Relaxed structures from a DFT study of a Si dangling bond (backed by two N and one O) near the interface of Si4O5N2 on Si(001)

They can include metastable forms and reference structures, such as a clean host or a free molecule. Learned potentials proposed many of the starting structures, and made any amorphous part.

A reaction's end (H8N23O54Si154, net moment 1 μB), relaxed in r2SCAN:
239
Lattice="11.5491 0 0 0 11.5491 0 -0.5436 -0.5228 28.8671" pbc="T T T"
O 10.924 7.297 0.168
O 0.409 11.345 0.277
O 3.311 11.318 0.303
Si 10.316 11.419 0.502
Si 9.305 3.84 0.566
O 5.165 6.023 0.576
Si 4.58 7.531 0.643
Si 4.951 11.255 0.629
Si 2.201 3.557 0.655
Si 5.2 3.285 0.83
Si 9.482 7.448 1.021
Si 2.282 7.582 1.01
Si 1.855 11.348 1.109
Si 9.567 1.786 1.805
O 5.579 8.079 1.805
Si 5.481 5.239 2.03
Si 1.797 5.521 2.017
Si 9.558 9.585 1.96
Si 5.492 1.457 2.131
Si 1.843 1.822 2.222
Si 9.385 5.508 2.227
Si 5.546 9.662 2.28
Si 1.824 9.42 2.368
Si 7.59 1.719 3.255
Si 11.36 1.854 3.404
Si 7.395 5.602 3.413
Si 11.409 5.556 3.424
Si 7.623 9.651 3.388
Si 3.656 5.557 3.496
Si 11.347 9.451 3.509
Si 3.7 1.722 3.623
Si 3.697 9.559 3.727
Si 7.496 3.646 4.731
Si 7.504 7.607 4.704
Si 7.589 -0.067 4.814
Si 11.358 7.495 4.81
Si 11.369 11.443 4.778
Si 3.702 3.684 4.908
Si 11.381 3.698 4.853
Si 3.701 7.509 4.869
Si 3.649 11.441 5.041
Si 9.411 7.528 6.135
Si 9.482 -0.111 6.188
Si 1.749 3.681 6.228
Si 5.645 3.671 6.212
Si 9.416 3.697 6.155
Si 1.738 7.53 6.182
Si 5.643 7.552 6.18
Si 1.675 11.428 6.245
Si 5.662 11.423 6.216
Si 5.646 5.622 7.546
Si 9.422 5.624 7.534
Si 1.712 9.47 7.53
Si 5.619 9.479 7.545
Si 9.446 9.475 7.503
Si 1.728 1.777 7.599
Si 5.625 1.764 7.587
Si 9.456 1.79 7.561
Si 1.745 5.624 7.57
Si 3.678 1.75 8.914
Si 7.538 1.756 8.934
Si 11.368 1.776 8.945
Si 3.696 5.63 8.912
Si 7.534 5.626 8.942
Si 11.356 5.626 8.921
Si 3.65 9.491 8.868
Si 7.54 9.488 8.903
Si 11.359 9.483 8.898
Si -0.175 -0.159 10.303
Si 3.656 -0.17 10.279
Si 7.523 -0.162 10.313
Si -0.169 3.688 10.286
Si 3.68 3.672 10.256
Si 7.522 3.677 10.269
Si -0.174 7.583 10.266
Si 3.658 7.591 10.252
Si 7.532 7.58 10.273
Si 9.442 3.634 11.605
Si 1.769 3.653 11.634
Si 5.595 3.679 11.618
Si 1.746 7.558 11.647
Si 9.463 7.606 11.62
Si 5.583 7.657 11.599
Si 1.76 -0.17 11.68
Si 5.562 -0.161 11.652
Si 9.457 -0.153 11.673
Si 9.491 5.606 12.824
Si 5.534 5.688 12.832
Si 5.555 1.755 13.01
Si 1.749 5.587 12.956
Si 1.742 1.751 13.063
Si 9.44 1.757 13.054
Si 1.796 9.463 13.068
Si 5.611 9.524 13.098
Si 9.449 9.497 13.064
Si 7.521 5.751 14.014
Si -0.217 5.44 14.254
Si 3.692 5.668 14.3
Si -0.192 1.705 14.447
Si 7.472 1.721 14.379
Si 3.673 1.81 14.44
Si -0.156 9.419 14.397
Si 3.704 9.466 14.514
Si 7.554 9.633 14.499
Si 7.32 3.853 15.288
Si -0.133 7.368 15.535
Si 7.539 7.542 15.53
Si 3.603 3.806 15.748
Si -0.204 -0.245 15.818
Si 3.729 -0.105 15.821
Si -0.266 3.613 15.836
Si 3.715 7.481 15.851
Si 7.611 -0.021 16.055
Si 9.063 3.851 16.741
Si 5.613 4.449 16.794
Si 5.783 6.797 16.849
Si 9.466 7.087 16.759
Si 1.68 6.876 16.921
Si 1.735 0.179 17.021
H 1.715 1.677 17.064
Si 1.694 4.378 17.058
Si 5.574 -0.039 17.314
N 9.273 5.427 17.409
Si 9.656 -0.045 17.479
O 8.29 2.776 17.805
O 1.379 7.85 18.236
O 5.37 10.127 18.262
N 5.633 1.359 18.438
O 6.026 3.99 18.38
O 6.361 7.026 18.407
N 9.705 7.629 18.433
O 10.22 1.109 18.546
O 9.419 10.242 18.498
Si 6.882 2.617 18.611
O 1.976 3.73 18.563
Si 9.693 5.991 18.933
Si 1.827 -0.049 19.351
Si 9.371 8.942 19.443
O 11.119 5.449 19.468
N 3.542 -0.103 19.644
O 3.425 8.644 19.625
Si 4.415 9.954 19.581
Si 1.791 8.377 19.692
Si 4.526 1.326 19.797
Si 7.211 7.06 19.761
Si 10.852 1.325 20.038
N 1.031 1.493 19.959
Si 1.906 3.043 20.029
O 7.368 2.345 20.129
N 8.458 5.893 20.118
N 7.775 8.641 20.082
N 1.174 9.989 20.057
H 4.916 7.078 20.424
H 5.539 5.559 20.459
N 3.476 2.54 20.58
O 1.356 7.098 20.69
O 7.532 -0.297 20.807
Si 0.433 5.703 20.824
N 5.714 6.524 20.752
O 10.356 9.03 20.781
O 10.595 -0.001 20.924
O 10.127 2.508 20.895
O 5.394 9.662 20.852
O 1.311 4.299 20.986
Si 6.998 9.759 21.108
Si 7.026 1.196 21.242
Si -0.108 10.201 21.19
N 5.348 1.15 21.356
Si 9.002 5.653 21.74
H 5.697 6.577 21.779
N 10.728 5.886 22.028
H 2.866 0.539 22.092
Si 3.859 1.614 22.082
O 8.599 4.165 22.225
Si 9.24 2.678 22.265
O 7.984 1.656 22.461
O 8.034 6.723 22.502
O 7.322 9.312 22.646
O 0.544 10.377 22.672
O 5.667 7.442 23.368
Si 7.271 7.858 23.36
O 3.946 2.056 23.649
O 10.166 2.466 23.56
Si 10.954 6.173 23.722
H 1.134 4.631 23.783
O 10.804 7.755 24.074
Si 1.012 10.905 24.163
N 0.852 5.458 24.296
O 3.247 8.102 24.319
O 2.522 -0.06 24.367
H 7.134 4.309 24.395
O 9.618 5.55 24.424
O 0.06 0.575 24.612
Si 4.718 7.524 24.706
Si 3.588 1.046 24.923
Si 10.49 1.686 24.94
N 7.857 7.757 24.943
N 0.885 9.495 25.119
N 7.11 4.962 25.165
Si 8.389 6.081 25.341
O 4.925 0.275 25.413
O 4.614 6.03 25.355
Si 10.913 8.768 25.351
O 9.797 9.929 25.425
Si 2.206 8.513 25.527
O 9.214 0.935 25.593
N 5.395 8.627 25.822
O 11.009 2.809 25.964
Si 1.351 5.55 25.957
N 7.282 10.562 26.024
O 3.034 1.957 26.135
Si 7.072 8.845 26.062
Si 5.736 5.144 26.172
O 1.812 7.083 26.176
Si 8.91 11.03 26.246
O 2.485 4.474 26.373
O 2.972 9.391 26.63
Si 5.937 -0.072 26.657
O 10.889 7.923 26.721
N 5.101 3.677 26.789
Si 3.405 3.294 27.019
N 0.012 5.264 27.005
N 8.884 6.159 26.952
Si 4.457 9.11 27.177
O 6.497 1.309 27.29
Si -0.386 3.622 27.352
O 6.304 6.055 27.398
Si 10.473 6.519 27.437
O 7.469 8.386 27.568
O 9.238 11.021 27.831
Si 6.084 2.759 27.935
N 5.107 10.543 27.877
Si 7.637 6.795 27.967
O 0.741 2.836 28.183
O 4.364 7.878 28.194
O 9.895 3.596 28.313
O 7.443 3.458 28.459
H 1.227 7.301 28.516
N 3.197 2.994 28.725

A reaction's end (H8N23O54Si154, net moment 1 μB), relaxed in r2SCAN:
239
Lattice="11.5491 0 0 0 11.5491 0 -0.5436 -0.5228 28.8671" pbc="T T T"
O 10.939 7.297 0.185
O 0.407 11.344 0.299
O 3.316 11.32 0.318
Si 10.313 11.414 0.503
Si 2.217 3.544 0.64
Si 9.323 3.84 0.575
O 5.153 6.016 0.586
Si 4.957 11.248 0.627
Si 4.577 7.527 0.651
Si 5.223 3.273 0.83
Si 9.489 7.444 1.019
Si 2.278 7.583 1.009
Si 1.858 11.345 1.116
Si 9.567 1.784 1.81
O 5.552 8.062 1.842
Si 5.476 5.232 2.034
Si 1.797 5.516 2.005
Si 9.555 9.579 1.961
Si 5.492 1.448 2.139
Si 1.842 1.822 2.223
Si 9.383 5.51 2.234
Si 5.534 9.655 2.285
Si 1.821 9.416 2.372
Si 7.587 1.717 3.259
Si 11.357 1.856 3.404
Si 7.388 5.605 3.41
Si 11.411 5.554 3.421
Si 7.614 9.648 3.383
Si 3.646 5.555 3.496
Si 11.341 9.453 3.508
Si 3.696 1.721 3.626
Si 3.686 9.561 3.736
Si 7.485 3.649 4.723
Si 7.489 7.608 4.698
Si 7.572 -0.071 4.809
Si 11.349 7.495 4.804
Si 11.357 11.445 4.773
Si 3.688 3.684 4.907
Si 11.372 3.7 4.85
Si 3.688 7.508 4.867
Si 3.63 11.445 5.045
Si 9.4 3.701 6.144
Si 9.396 7.529 6.124
Si 1.654 -0.114 6.246
Si 9.465 -0.112 6.175
Si 1.734 3.681 6.228
Si 5.632 3.672 6.205
Si 1.723 7.533 6.181
Si 5.629 7.553 6.177
Si 5.646 11.425 6.212
Si 9.426 1.79 7.54
Si 5.631 5.624 7.543
Si 9.398 5.627 7.525
Si 1.688 9.477 7.528
Si 5.599 9.481 7.541
Si 9.425 9.477 7.495
Si 1.7 1.782 7.603
Si 5.606 1.767 7.58
Si 1.724 5.626 7.569
Si 3.658 1.755 8.905
Si 7.518 1.761 8.924
Si 11.323 1.781 8.927
Si 3.676 5.631 8.903
Si 7.515 5.629 8.938
Si 11.328 5.63 8.911
Si 3.628 9.501 8.858
Si 7.519 9.492 8.898
Si 11.33 9.489 8.891
Si 3.653 3.675 10.247
Si 3.631 7.598 10.234
Si 3.633 -0.16 10.269
Si 7.499 -0.153 10.304
Si 11.327 -0.147 10.287
Si 7.499 3.679 10.261
Si 11.323 3.687 10.268
Si 7.509 7.584 10.265
Si 11.34 7.588 10.254
Si 1.717 -0.153 11.645
Si 5.542 -0.143 11.646
Si 1.716 3.63 11.594
Si 5.573 3.681 11.607
Si 9.402 3.655 11.619
Si 1.712 7.557 11.627
Si 9.434 7.611 11.622
Si 5.554 7.665 11.584
Si 9.419 -0.14 11.679
Si 9.433 5.626 12.85
Si 5.511 5.694 12.809
Si 1.676 5.559 12.895
Si 1.712 1.748 13.048
Si 5.539 1.77 13.018
Si 1.737 9.484 13.021
Si 9.406 1.775 13.064
Si 5.589 9.534 13.077
Si 9.413 9.504 13.064
Si 7.462 5.811 14.047
Si -0.252 5.441 14.246
Si 3.623 5.607 14.196
Si -0.213 1.7 14.439
Si 3.643 1.807 14.432
Si 7.445 1.771 14.404
Si -0.188 9.425 14.387
Si 3.651 9.506 14.436
Si 7.518 9.646 14.502
Si 7.281 3.918 15.32
Si -0.209 7.374 15.521
Si 3.473 7.458 15.575
Si 7.434 7.586 15.596
Si 3.562 3.816 15.728
Si -0.213 -0.247 15.818
Si 3.714 -0.112 15.816
Si -0.298 3.606 15.826
Si 7.601 0 16.053
Si 9.052 3.884 16.754
Si 5.541 4.483 16.824
Si 9.419 7.098 16.801
Si 1.608 6.882 16.903
Si 1.727 0.167 17.025
H 1.71 1.666 17.032
Si 1.663 4.374 17.059
Si 5.837 6.814 17.132
Si 5.572 -0.057 17.315
N 9.376 5.429 17.423
Si 9.652 -0.056 17.497
H 4.715 7.579 17.738
O 8.28 2.778 17.772
O 1.423 7.849 18.226
O 5.376 10.11 18.238
O 5.976 3.921 18.345
N 5.644 1.33 18.422
O 6.925 6.687 18.358
N 9.817 7.646 18.424
O 10.233 1.108 18.538
O 1.984 3.719 18.545
O 9.406 10.233 18.497
Si 6.882 2.597 18.6
Si 9.805 6.011 18.956
Si 1.847 -0.054 19.362
O -0.301 5.466 19.455
Si 9.378 8.919 19.452
N 3.56 -0.106 19.621
O 3.427 8.675 19.609
Si 4.441 9.945 19.584
Si 1.821 8.381 19.695
Si 4.547 1.313 19.791
N 1.052 1.493 19.945
Si 7.264 6.925 19.907
Si 10.873 1.327 20.034
Si 1.942 3.038 20.025
O 7.411 2.292 20.092
H 5.056 6.303 20.148
N 7.806 8.586 20.077
N 1.185 9.992 20.059
N 8.658 5.891 20.186
N 3.502 2.522 20.565
N 5.861 6.489 20.724
O 1.404 7.114 20.703
O 7.573 -0.338 20.809
Si 0.511 5.703 20.842
O 10.375 9.033 20.787
O 5.418 9.721 20.85
O 10.616 0.006 20.922
O 10.156 2.514 20.885
O 1.384 4.293 20.993
Si 7.024 9.707 21.089
Si 7.066 1.157 21.223
Si -0.097 10.202 21.194
N 5.383 1.146 21.339
H 5.602 6.633 21.683
Si 9.1 5.625 21.789
H 2.907 0.538 22.093
Si 3.902 1.613 22.073
N 10.829 5.851 22.072
Si 9.277 2.656 22.267
O 8.671 4.149 22.295
O 8.019 1.637 22.441
O 8.126 6.698 22.551
O 7.336 9.275 22.64
O 0.549 10.389 22.686
O 5.702 7.416 23.413
Si 7.296 7.823 23.352
O 10.221 2.401 23.545
O 3.986 2.046 23.646
H 1.288 4.7 23.787
Si 11.024 6.158 23.752
O 10.851 7.743 24.094
Si 1.04 10.897 24.175
H 7.118 4.385 24.345
N 0.919 5.459 24.346
O 2.553 -0.069 24.367
O 3.271 8.083 24.35
O 9.691 5.541 24.471
O 0.103 0.56 24.679
Si 4.746 7.505 24.72
Si 3.617 1.041 24.915
Si 10.517 1.668 24.949
N 7.893 7.75 24.95
N 0.917 9.488 25.136
N 7.15 4.953 25.181
Si 8.43 6.079 25.341
O 4.947 0.271 25.43
O 4.635 6.016 25.39
Si 10.945 8.76 25.362
O 9.827 9.92 25.44
O 9.233 0.924 25.6
Si 2.236 8.508 25.551
N 5.42 8.611 25.844
O 10.995 2.816 25.972
Si 1.394 5.557 25.999
N 7.302 10.55 26.031
O 3.061 1.957 26.128
Si 7.1 8.829 26.058
Si 5.772 5.136 26.181
O 1.849 7.089 26.238
Si 8.929 11.02 26.244
O 2.521 4.479 26.425
Si 5.962 -0.083 26.663
O 10.912 7.922 26.742
O 3.001 9.395 26.652
N 5.134 3.663 26.801
Si 3.438 3.281 27.022
N 0.043 5.263 27.034
N 8.908 6.148 26.966
Si 4.486 9.102 27.186
O 6.525 1.292 27.312
Si -0.369 3.621 27.354
O 6.326 6.03 27.429
Si 10.495 6.517 27.449
O 7.491 8.378 27.574
O 9.244 11.019 27.837
Si 6.114 2.746 27.936
N 5.13 10.538 27.893
Si 7.658 6.789 27.965
O 0.761 2.817 28.172
O 4.39 7.883 28.223
O 9.938 3.6 28.355
O 7.471 3.447 28.464
H 1.221 7.319 28.522
N 3.22 2.97 28.732

A reaction's end (H8N23O54Si154, net moment 1 μB), relaxed in r2SCAN:
239
Lattice="11.5491 0 0 0 11.5491 0 -0.5436 -0.5228 28.8671" pbc="T T T"
O 10.909 7.292 0.161
O 3.304 11.325 0.318
O 0.396 11.353 0.295
Si 10.301 11.419 0.496
Si 9.299 3.846 0.566
O 5.15 6.025 0.586
Si 4.573 7.537 0.645
Si 4.947 11.253 0.62
Si 2.196 3.559 0.652
Si 5.196 3.283 0.825
Si 9.463 7.451 0.998
Si 2.273 7.589 1.01
Si 1.846 11.352 1.115
Si 9.561 1.791 1.808
O 5.556 8.074 1.829
Si 5.47 5.238 2.033
Si 1.792 5.527 2.018
Si 9.551 9.582 1.958
Si 5.486 1.456 2.132
Si 1.837 1.827 2.229
Si 9.375 5.52 2.224
Si 5.534 9.665 2.281
Si 1.817 9.424 2.374
Si 7.584 1.721 3.261
Si 11.352 1.859 3.409
Si 7.388 5.604 3.415
Si 11.401 5.56 3.424
Si 7.615 9.653 3.387
Si 3.648 5.561 3.503
Si 11.338 9.456 3.51
Si 3.696 1.724 3.628
Si 3.688 9.567 3.735
Si 7.495 3.649 4.733
Si 7.496 7.61 4.702
Si 7.582 -0.066 4.817
Si 11.354 7.5 4.81
Si 11.362 11.448 4.782
Si 3.697 3.686 4.913
Si 11.376 3.704 4.857
Si 3.696 7.514 4.871
Si 3.64 11.447 5.05
Si 9.405 7.533 6.135
Si 9.476 -0.106 6.192
Si 1.744 3.683 6.236
Si 5.642 3.672 6.215
Si 9.413 3.7 6.162
Si 1.733 7.535 6.186
Si 5.639 7.557 6.182
Si 5.656 11.427 6.22
Si 1.665 -0.113 6.254
Si 5.648 5.628 7.55
Si 9.417 5.63 7.539
Si 1.706 9.475 7.536
Si 9.443 9.479 7.51
Si 1.721 1.782 7.616
Si 5.625 1.767 7.594
Si 9.453 1.794 7.572
Si 1.743 5.629 7.577
Si 5.616 9.482 7.551
Si 3.679 1.755 8.923
Si 7.535 1.761 8.945
Si 3.698 5.635 8.914
Si 7.532 5.632 8.949
Si 11.352 5.633 8.926
Si 3.648 9.497 8.871
Si 7.537 9.491 8.91
Si 11.355 9.486 8.906
Si 11.361 1.782 8.964
Si -0.178 -0.161 10.317
Si 3.66 -0.167 10.286
Si 7.523 -0.159 10.322
Si -0.179 3.701 10.3
Si 3.687 3.681 10.261
Si 7.52 3.685 10.277
Si -0.176 7.587 10.275
Si 3.661 7.597 10.255
Si 7.53 7.584 10.281
Si 1.773 3.664 11.633
Si 5.599 3.69 11.634
Si 9.431 3.653 11.626
Si 9.46 7.607 11.633
Si 5.583 7.662 11.612
Si 1.764 -0.17 11.69
Si 5.565 -0.161 11.667
Si 9.452 -0.155 11.69
Si 1.747 7.561 11.654
Si 9.469 5.621 12.857
Si 5.539 5.7 12.857
Si 5.565 1.76 13.019
Si 1.757 5.589 12.964
Si 1.749 1.762 13.056
Si 9.439 1.765 13.059
Si 1.804 9.461 13.082
Si 5.617 9.522 13.118
Si 9.445 9.492 13.083
Si 7.507 5.791 14.071
Si -0.213 5.441 14.248
Si 3.695 5.678 14.315
Si -0.181 1.72 14.435
Si 7.478 1.724 14.391
Si 3.675 1.815 14.437
Si -0.152 9.42 14.401
Si 3.713 9.455 14.532
Si 7.554 9.613 14.53
Si 7.328 3.862 15.295
Si -0.126 7.362 15.529
Si 7.518 7.551 15.645
Si 3.613 3.811 15.75
Si -0.177 -0.225 15.797
Si 3.735 -0.101 15.814
Si -0.265 3.618 15.838
Si 3.742 7.471 15.887
Si 7.627 -0.024 16.063
Si 9.065 3.86 16.758
Si 5.623 4.456 16.803
Si 9.496 7.076 16.792
Si 1.685 6.882 16.929
Si 1.749 0.174 17.025
H 1.737 1.673 17.047
Si 5.768 6.813 17.027
Si 1.702 4.375 17.066
Si 5.579 -0.064 17.307
N 9.27 5.423 17.434
Si 9.701 -0.04 17.471
O 8.3 2.744 17.777
O 1.377 7.846 18.232
O 5.34 10.088 18.198
N 5.656 1.316 18.434
O 6.032 3.921 18.354
N 9.818 7.624 18.416
O 9.555 10.223 18.442
O 10.246 1.127 18.528
Si 6.906 2.563 18.601
O 1.987 3.712 18.553
O 6.179 6.984 18.612
Si 9.68 6.013 18.97
Si 1.843 -0.064 19.361
Si 9.4 8.928 19.407
O 11.111 5.422 19.477
N 3.557 -0.116 19.62
O 3.415 8.649 19.591
Si 4.428 9.925 19.558
Si 1.801 8.368 19.694
Si 4.542 1.3 19.796
N 7.808 8.682 19.946
Si 10.868 1.317 20.033
N 1.047 1.481 19.953
Si 1.922 3.029 20.027
H 5.58 4.827 20.046
Si 7.028 7.042 20.036
O 7.392 2.318 20.118
N 1.186 9.984 20.06
N 8.479 5.947 20.156
N 3.491 2.523 20.567
O 1.359 7.084 20.68
O 7.562 -0.311 20.799
N 5.774 5.505 20.784
Si 0.439 5.688 20.82
O 10.377 9.012 20.766
O 5.416 9.726 20.815
O 10.602 -0.011 20.907
O 10.147 2.496 20.892
O 1.332 4.287 20.976
Si 7.032 9.715 21.036
H 4.906 5.935 21.086
Si 7.051 1.163 21.238
Si -0.109 10.187 21.182
N 5.369 1.155 21.352
H 6.165 5.015 21.582
Si 9.028 5.636 21.738
N 10.756 5.856 22.045
H 2.893 0.524 22.087
Si 3.879 1.607 22.075
O 8.616 4.142 22.222
Si 9.256 2.661 22.26
O 8 1.641 22.458
O 8.081 6.635 22.6
O 7.343 9.263 22.584
O 0.535 10.377 22.672
O 5.623 7.424 23.346
Si 7.218 7.811 23.289
O 3.946 2.053 23.645
O 10.181 2.448 23.558
Si 10.964 6.155 23.731
H 1.216 4.681 23.769
O 10.802 7.74 24.081
Si 1.007 10.895 24.161
N 0.87 5.46 24.314
O 3.222 8.092 24.33
O 2.517 -0.064 24.366
H 7.133 4.294 24.403
O 9.652 5.525 24.47
O 0.06 0.562 24.632
Si 4.704 7.518 24.682
Si 3.58 1.045 24.915
Si 10.49 1.676 24.942
N 7.815 7.748 24.904
N 0.877 9.49 25.124
N 7.109 4.951 25.169
Si 8.381 6.094 25.308
Si 10.906 8.76 25.346
O 4.915 0.281 25.419
O 4.603 6.03 25.363
O 9.785 9.918 25.428
Si 2.195 8.508 25.54
O 9.21 0.93 25.598
N 5.373 8.629 25.81
O 11.001 2.798 25.974
Si 1.351 5.555 25.971
Si 7.056 8.838 26.02
N 7.27 10.561 26.014
O 3.026 1.959 26.131
Si 5.732 5.146 26.164
O 1.809 7.084 26.214
Si 8.898 11.022 26.237
O 2.48 4.478 26.401
O 2.958 9.388 26.648
Si 5.933 -0.074 26.651
O 10.885 7.927 26.727
N 5.097 3.675 26.791
N 8.868 6.173 26.935
Si 3.403 3.291 27.015
N 0.005 5.264 27.012
Si 4.453 9.108 27.167
O 6.493 1.304 27.299
Si -0.396 3.624 27.349
O 6.289 6.046 27.408
Si 10.456 6.52 27.424
O 7.449 8.392 27.54
O 9.223 11.017 27.83
Si 6.08 2.757 27.927
Si 7.623 6.807 27.939
N 5.099 10.544 27.876
O 0.722 2.835 28.197
O 4.373 7.891 28.212
O 9.888 3.602 28.319
O 7.431 3.454 28.475
H 1.206 7.311 28.524
N 3.191 2.986 28.729

A reaction's end (H8N23O54Si154, net moment 1 μB), relaxed in r2SCAN:
239
Lattice="11.5491 0 0 0 11.5491 0 -0.5436 -0.5228 28.8671" pbc="T T T"
O 10.916 7.291 0.166
O 3.307 11.324 0.321
O 0.399 11.35 0.295
Si 10.304 11.419 0.497
Si 2.197 3.555 0.65
Si 9.302 3.842 0.566
O 5.151 6.022 0.588
Si 4.949 11.252 0.625
Si 4.574 7.534 0.651
Si 5.197 3.28 0.825
Si 9.471 7.448 1.005
Si 2.274 7.586 1.012
Si 1.848 11.35 1.117
Si 9.563 1.789 1.809
O 5.557 8.07 1.835
Si 5.472 5.234 2.033
Si 1.794 5.523 2.017
Si 9.554 9.581 1.958
Si 5.488 1.455 2.135
Si 1.839 1.826 2.229
Si 9.379 5.514 2.226
Si 5.536 9.662 2.284
Si 1.819 9.422 2.374
Si 7.586 1.72 3.261
Si 11.354 1.858 3.409
Si 7.39 5.602 3.414
Si 11.405 5.557 3.424
Si 7.618 9.651 3.387
Si 3.649 5.558 3.502
Si 11.34 9.455 3.51
Si 3.697 1.723 3.628
Si 3.689 9.565 3.736
Si 7.496 3.648 4.732
Si 7.498 7.608 4.701
Si 7.583 -0.067 4.816
Si 11.355 7.498 4.809
Si 11.363 11.447 4.78
Si 3.698 3.685 4.912
Si 11.378 3.702 4.856
Si 3.698 7.511 4.87
Si 3.641 11.446 5.049
Si 9.406 7.531 6.133
Si 9.477 -0.107 6.19
Si 1.745 3.682 6.234
Si 5.643 3.671 6.213
Si 9.414 3.7 6.16
Si 1.735 7.533 6.183
Si 5.64 7.555 6.181
Si 5.657 11.426 6.218
Si 1.667 -0.114 6.251
Si 5.647 5.626 7.55
Si 9.417 5.629 7.538
Si 1.708 9.475 7.532
Si 5.617 9.481 7.549
Si 9.443 9.478 7.506
Si 1.723 1.781 7.611
Si 5.625 1.766 7.591
Si 9.454 1.793 7.568
Si 1.744 5.628 7.575
Si 3.679 1.754 8.919
Si 7.536 1.76 8.942
Si 3.696 5.633 8.913
Si 7.532 5.631 8.947
Si 11.353 5.632 8.923
Si 3.648 9.497 8.868
Si 7.537 9.49 8.907
Si 11.356 9.486 8.9
Si 11.363 1.781 8.957
Si -0.177 -0.161 10.309
Si 3.659 -0.167 10.282
Si 7.524 -0.159 10.318
Si -0.178 3.698 10.293
Si 3.684 3.678 10.259
Si 7.521 3.683 10.275
Si -0.175 7.588 10.268
Si 3.66 7.598 10.25
Si 7.531 7.584 10.278
Si 9.435 3.648 11.619
Si 1.768 3.659 11.633
Si 5.597 3.689 11.628
Si 1.746 7.562 11.65
Si 9.463 7.609 11.626
Si 5.582 7.663 11.606
Si 1.762 -0.169 11.684
Si 5.565 -0.158 11.661
Si 9.455 -0.154 11.682
Si 9.479 5.619 12.843
Si 5.538 5.7 12.846
Si 5.562 1.762 13.016
Si 1.755 5.589 12.956
Si 1.74 1.756 13.059
Si 9.442 1.763 13.055
Si 1.801 9.464 13.075
Si 5.615 9.526 13.11
Si 9.447 9.495 13.075
Si 7.514 5.788 14.045
Si -0.211 5.439 14.246
Si 3.691 5.677 14.303
Si -0.189 1.707 14.446
Si 7.479 1.729 14.382
Si 3.67 1.815 14.433
Si -0.153 9.42 14.397
Si 3.71 9.462 14.523
Si 7.554 9.624 14.516
Si 7.338 3.868 15.281
Si -0.126 7.363 15.524
Si 7.525 7.553 15.606
Si 3.612 3.812 15.741
Si -0.195 -0.243 15.816
Si 3.728 -0.098 15.813
Si -0.263 3.616 15.837
Si 3.732 7.476 15.868
Si 7.617 -0.014 16.055
Si 9.071 3.87 16.753
Si 5.628 4.452 16.785
Si 9.49 7.089 16.778
Si 1.684 6.883 16.926
Si 1.74 0.174 17.023
H 1.722 1.673 17.038
Si 5.769 6.811 16.967
Si 1.706 4.375 17.065
Si 5.574 -0.046 17.305
N 9.287 5.436 17.423
Si 9.667 -0.054 17.489
O 8.309 2.757 17.771
O 1.381 7.845 18.232
O 5.348 10.107 18.203
O 6.04 3.935 18.324
N 5.651 1.337 18.425
N 9.808 7.647 18.403
O 10.242 1.109 18.533
O 6.221 7.024 18.53
O 9.432 10.233 18.482
Si 6.908 2.587 18.597
O 1.993 3.717 18.554
Si 9.715 6.029 18.953
Si 1.838 -0.053 19.359
Si 9.357 8.914 19.428
O 11.146 5.45 19.461
N 3.553 -0.097 19.612
O 3.416 8.667 19.581
Si 4.424 9.947 19.553
Si 1.804 8.379 19.691
Si 4.543 1.32 19.789
Si 10.866 1.323 20.035
N 1.045 1.49 19.951
Si 1.924 3.037 20.031
Si 7.029 6.95 19.955
N 7.779 8.605 20.012
O 7.418 2.294 20.096
N 8.525 5.957 20.141
N 1.178 9.992 20.056
H 4.962 5.637 20.381
N 3.49 2.53 20.574
N 5.938 5.612 20.663
O 1.368 7.102 20.687
O 7.569 -0.331 20.803
Si 0.452 5.704 20.821
O 10.357 9.025 20.767
O 5.402 9.753 20.82
O 10.604 0 20.918
O 10.151 2.509 20.888
O 1.337 4.298 20.978
H 6.005 7.453 21.047
Si 7.015 9.708 21.052
Si 7.061 1.157 21.223
Si -0.116 10.191 21.181
N 5.378 1.161 21.338
H 5.995 5.383 21.651
Si 9.032 5.646 21.733
N 10.761 5.868 22.041
H 2.909 0.517 22.086
Si 3.89 1.605 22.073
O 8.625 4.156 22.225
Si 9.255 2.67 22.254
O 8.005 1.642 22.445
O 8.054 6.665 22.55
O 7.309 9.267 22.606
O 0.533 10.367 22.672
Si 7.226 7.817 23.32
O 5.638 7.411 23.384
O 3.958 2.046 23.644
O 10.178 2.452 23.555
Si 10.967 6.161 23.728
H 1.218 4.685 23.766
O 10.806 7.744 24.083
Si 1.008 10.894 24.158
N 0.868 5.46 24.316
O 3.229 8.094 24.341
O 2.518 -0.064 24.364
H 7.122 4.312 24.394
O 9.642 5.536 24.453
O 0.059 0.562 24.624
Si 4.705 7.513 24.703
Si 3.585 1.041 24.913
Si 10.49 1.677 24.935
N 7.836 7.75 24.92
N 0.88 9.492 25.13
N 7.108 4.956 25.172
Si 8.386 6.089 25.32
Si 10.909 8.761 25.35
O 4.916 0.272 25.423
O 4.597 6.028 25.386
O 9.79 9.92 25.431
Si 2.197 8.51 25.547
O 9.211 0.93 25.595
N 5.381 8.624 25.826
O 11.003 2.797 25.97
Si 1.353 5.553 25.971
Si 7.064 8.836 26.036
N 7.275 10.558 26.021
O 3.031 1.956 26.128
Si 5.734 5.145 26.174
O 1.809 7.083 26.216
Si 8.902 11.025 26.239
O 2.481 4.474 26.4
Si 5.935 -0.077 26.655
O 10.884 7.924 26.729
O 2.962 9.386 26.657
N 5.1 3.672 26.795
N 8.875 6.162 26.944
Si 3.405 3.287 27.014
N 0.008 5.261 27.013
Si 4.456 9.107 27.177
O 6.496 1.302 27.3
Si -0.393 3.62 27.346
O 6.296 6.042 27.417
Si 10.463 6.517 27.429
O 7.461 8.387 27.552
O 9.229 11.022 27.831
Si 6.082 2.753 27.93
Si 7.63 6.8 27.949
N 5.104 10.543 27.883
O 0.726 2.831 28.193
O 4.375 7.89 28.22
O 9.891 3.596 28.318
O 7.434 3.452 28.476
H 1.212 7.309 28.524
N 3.193 2.982 28.728
